Relaxed structures: TaMo4Se10

Hydrostatic pressure was applied to TaMo4Se10. The atoms and the lattice relaxed at each pressure.

TaMo4Se10 (P1), relaxed in rev-vdW-DF2 (Quantum ESPRESSO):
15
Lattice="5.7905 -0.001 -0.0012 -0.9672 6.5987 -0.1463 -2.896 -1.9362 8.1328" pbc="T T T"
Ta 0.009 0.002 0.003
Se 1.966 1.621 0.39
Se 3.851 4.58 1.125
Mo 2.899 -0.393 1.651
Se -0.973 1.229 2.047
Se 0.949 4.211 2.719
Mo -0.009 -0.781 3.283
Se 1.917 0.839 3.633
Se -1.949 3.823 4.358
Mo 2.885 -1.154 4.855
Se -0.979 0.451 5.27
Se 0.951 3.434 5.944
Mo 0 -1.541 6.486
Se 1.92 0.083 6.865
Se -1.897 3.04 7.602

TaMo4Se10 (P1), at 1.5 GPa, relaxed in r2SCAN+D3(BJ) (VASP):
15
Lattice="5.7657 -0.0015 -0.0014 -0.9636 6.4516 -0.175 -2.8837 -1.929 8.0959" pbc="T T T"
Ta 0.009 0.003 0.003
Se 1.955 1.604 0.386
Se 3.834 4.452 1.091
Mo 2.885 -0.391 1.643
Se -0.969 1.214 2.034
Se 0.945 4.083 2.679
Mo -0.008 -0.777 3.267
Se 1.91 0.824 3.615
Se -1.94 3.697 4.31
Mo 2.874 -1.151 4.834
Se -0.974 0.438 5.243
Se 0.946 3.309 5.891
Mo -0.001 -1.536 6.458
Se 1.912 0.07 6.833
Se -1.892 2.916 7.54

TaMo4Se10 (P1), at 1.5 GPa, relaxed in rev-vdW-DF2 (Quantum ESPRESSO):
15
Lattice="5.7657 -0.0014 -0.0014 -0.9635 6.4474 -0.1765 -2.8838 -1.9297 8.0971" pbc="T T T"
Ta 0.006 0.003 0.003
Se 1.955 1.619 0.39
Se 3.834 4.43 1.087
Mo 2.887 -0.391 1.642
Se -0.969 1.23 2.038
Se 0.945 4.064 2.674
Mo -0.009 -0.777 3.267
Se 1.91 0.839 3.618
Se -1.94 3.677 4.307
Mo 2.873 -1.151 4.835
Se -0.974 0.453 5.248
Se 0.946 3.288 5.885
Mo 0 -1.536 6.46
Se 1.912 0.087 6.838
Se -1.89 2.896 7.536

TaMo4Se10 (P1), at 3 GPa, relaxed in r2SCAN+D3(BJ) (VASP):
15
Lattice="5.7435 -0.0018 -0.0016 -0.9602 6.3484 -0.1938 -2.8729 -1.9226 8.0637" pbc="T T T"
Ta 0.007 0.003 0.003
Se 1.945 1.602 0.386
Se 3.819 4.35 1.065
Mo 2.875 -0.389 1.634
Se -0.965 1.214 2.026
Se 0.942 3.984 2.647
Mo -0.008 -0.774 3.253
Se 1.903 0.825 3.601
Se -1.933 3.599 4.273
Mo 2.863 -1.147 4.816
Se -0.969 0.44 5.223
Se 0.941 3.211 5.846
Mo -0.001 -1.531 6.434
Se 1.905 0.074 6.808
Se -1.886 2.82 7.489

TaMo4Se10 (P1), at 3 GPa, relaxed in rev-vdW-DF2 (Quantum ESPRESSO):
15
Lattice="5.7413 -0.0012 -0.0015 -0.9592 6.3501 -0.1927 -2.8717 -1.922 8.0623" pbc="T T T"
Ta 0.005 0.003 0.003
Se 1.945 1.618 0.39
Se 3.819 4.334 1.063
Mo 2.876 -0.388 1.633
Se -0.965 1.232 2.031
Se 0.942 3.971 2.643
Mo -0.009 -0.773 3.252
Se 1.902 0.842 3.603
Se -1.932 3.585 4.27
Mo 2.861 -1.146 4.816
Se -0.969 0.457 5.227
Se 0.941 3.196 5.841
Mo 0 -1.53 6.434
Se 1.904 0.093 6.811
Se -1.883 2.806 7.485

TaMo4Se10 (P1), at 4.5 GPa, relaxed in r2SCAN+D3(BJ) (VASP):
15
Lattice="5.7207 -0.0017 -0.0018 -0.9563 6.2753 -0.2046 -2.8617 -1.9153 8.0316" pbc="T T T"
Ta 0.006 0.003 0.003
Se 1.936 1.601 0.386
Se 3.805 4.278 1.048
Mo 2.864 -0.387 1.626
Se -0.961 1.216 2.019
Se 0.938 3.915 2.623
Mo -0.008 -0.771 3.239
Se 1.896 0.827 3.588
Se -1.925 3.531 4.243
Mo 2.851 -1.142 4.798
Se -0.965 0.444 5.204
Se 0.937 3.144 5.809
Mo -0.001 -1.525 6.41
Se 1.897 0.079 6.783
Se -1.879 2.754 7.446

TaMo4Se10 (P1), at 4.5 GPa, relaxed in rev-vdW-DF2 (Quantum ESPRESSO):
15
Lattice="5.7166 -0.0011 -0.0016 -0.955 6.2825 -0.2017 -2.8596 -1.9143 8.0274" pbc="T T T"
Ta 0.004 0.003 0.002
Se 1.936 1.618 0.39
Se 3.803 4.268 1.047
Mo 2.864 -0.386 1.625
Se -0.96 1.234 2.023
Se 0.938 3.906 2.62
Mo -0.008 -0.77 3.237
Se 1.894 0.845 3.589
Se -1.924 3.522 4.24
Mo 2.848 -1.141 4.796
Se -0.965 0.461 5.206
Se 0.937 3.134 5.803
Mo 0 -1.523 6.407
Se 1.895 0.099 6.784
Se -1.875 2.746 7.441
